Monoclinic Lu3CuAg2O6 from first principles

Lu3CuAg2O6 was derived from LuCuO2 (R-3m; itself a constructed crystal) by replacing 66.7% of the Cu by Ag in an ordered pattern.

Structure relaxed by HSE06 in our DFT code. Relaxed separately: r2SCAN (our DFT code), the machine-learned potential SevenNet-0 and r2SCAN+rVV10 (our DFT code).

Computing times, on virtual CPUs of a shared AMD EPYC server
Method | k-points | One run
HSE06 (our DFT code) | 5×5×5 | 97 s on 4 CPUs
r2SCAN (our DFT code) | 5×5×5 | 87 s on 1 CPU
r2SCAN+rVV10 (our DFT code) | 5×5×5 | 49 s on 1 CPU
HSE06+BSE (VASP) | 5×5×5 | not given
SevenNet-0 | n/a | under 1 s on 1 CPU
One run is the wall time to compute the 12-atom cell from scratch, at fixed geometry with those k-points, plus any analysis of its bands, orbitals and charges, which differs between methods. The time of a method with +BSE in its name includes its semilocal bands and screening, but not the run whose gap it borrows.

The crystal is monoclinic, C2/m (No. 12), with a = 5.957 Å, b = 10.294 Å, c = 6.359 Å, β = 108.0°. Its sites are O 8j (0.386, 0.3344, 0.163), 4i (0.399, 0, 0.190); Ag 4h (0, 0.1655, 1/2); Cu 2d (0, 1/2, 1/2); Lu 2a (0, 0, 0), 4g (0, 0.3343, 0). Lu has 6 O at 2.21 to 2.31 Å.

Property | Method and value
Band gap (eV) | HSE06 gives 3.44, r2SCAN gives 2.38, r2SCAN+rVV10 gives 2.38
Formation energy (eV/atom) | HSE06 gives −2.386, r2SCAN gives −2.497, SevenNet-0 gives −2.404, r2SCAN+rVV10 gives −2.523
Volume per atom (Å³) | HSE06 gives 15.45, r2SCAN gives 15.24, SevenNet-0 gives 15.46, r2SCAN+rVV10 gives 15.06
Bulk modulus (GPa) | SevenNet-0 gives 115
Harmonic-mean electron mass (m_e) | r2SCAN gives 0.575, r2SCAN+rVV10 gives 0.574
Shear modulus (GPa) | SevenNet-0 gives 29
Debye temperature from elasticity (K) | SevenNet-0 gives 257

In HSE06 the gap is nearly direct in this ordered cell.

At 0 K, HSE06 finds no imaginary vibration at the zone centre. Its HSE06 energy of mixing from LuCuO2 and LuAgO2 in the R-3m structure is +14 meV/atom.